Relaxed point defects in Ag3AsS4 (Pmn21)

Each is one defect in a periodic cell, named by the atoms that it adds and removes. Nearby atoms may have rearranged, and its site needn't be the most stable one. Unless it was free, the lattice is the bulk crystal's, which may come from another functional.

One Ag vacancy (Ag23As8S32), relaxed in r2SCAN:
63
Lattice="7.8169 6.987 -6.6154 7.8169 -6.987 -6.6154 -7.8169 -6.987 -6.6154" pbc="T T T"
Ag 6.028 -4.829 -16.785
S 7.992 -6.202 -16.047
S 3.926 -5.712 -15.6
Ag 9.909 -2.241 -13.633
Ag 7.861 -5.959 -13.539
Ag 2.036 -2.157 -13.519
Ag 5.799 -2.233 -13.54
Ag 2.031 -9.337 -13.429
As 3.911 -5.73 -13.405
Ag 0.123 -12.946 -13.217
S 5.731 -4.681 -12.717
S 2.124 -4.623 -12.72
S 3.862 -7.753 -12.55
S 9.914 -4.645 -12.644
S 3.943 -0.778 -12.601
S 11.675 -0.759 -12.561
S 2.197 -11.681 -12.504
S -0.001 -8.25 -12.303
S -0.06 -1.366 -12.298
S 7.854 -1.354 -12.287
Ag -1.84 -4.795 -10.217
Ag 1.845 -4.785 -10.208
Ag 5.961 -4.793 -10.204
Ag 9.607 -4.822 -10.159
Ag 5.759 2.041 -10.181
Ag 9.685 2.198 -10.208
As 0.004 -8.304 -10.103
As -0.003 -1.266 -10.1
As 7.8 -1.296 -10.095
Ag 11.704 -1.079 -9.994
Ag 3.909 -0.846 -10.026
Ag 3.791 -8.154 -9.936
S 1.702 -9.511 -9.472
S -1.84 -9.339 -9.437
S -1.791 -2.358 -9.364
S 1.812 -2.342 -9.429
S 5.968 -2.329 -9.418
S 0.003 -6.255 -9.272
S 9.579 -2.371 -9.342
S 7.791 0.76 -9.309
S 7.771 -6.262 -9.202
S 3.902 -5.755 -8.994
S -3.92 -5.658 -8.975
S 3.647 1.441 -8.971
Ag 5.667 4.791 -6.951
Ag 2.013 -2.179 -6.924
Ag 5.79 -2.231 -6.895
As -3.915 -5.7 -6.776
As 3.91 -5.714 -6.801
Ag -2.084 -2.207 -6.85
As 3.876 1.293 -6.823
Ag 0.012 -6.013 -6.711
Ag 7.809 1.064 -6.738
S -2.081 -4.668 -6.081
S 5.72 -4.67 -6.094
S 2.112 -4.631 -6.108
S 5.683 2.356 -6.106
S 3.906 -0.758 -6.009
S -0.018 -1.243 -5.679
As -0.031 -1.288 -3.486
Ag 3.895 -0.975 -3.449
S -1.814 -2.413 -2.822
S 1.789 -2.341 -2.798
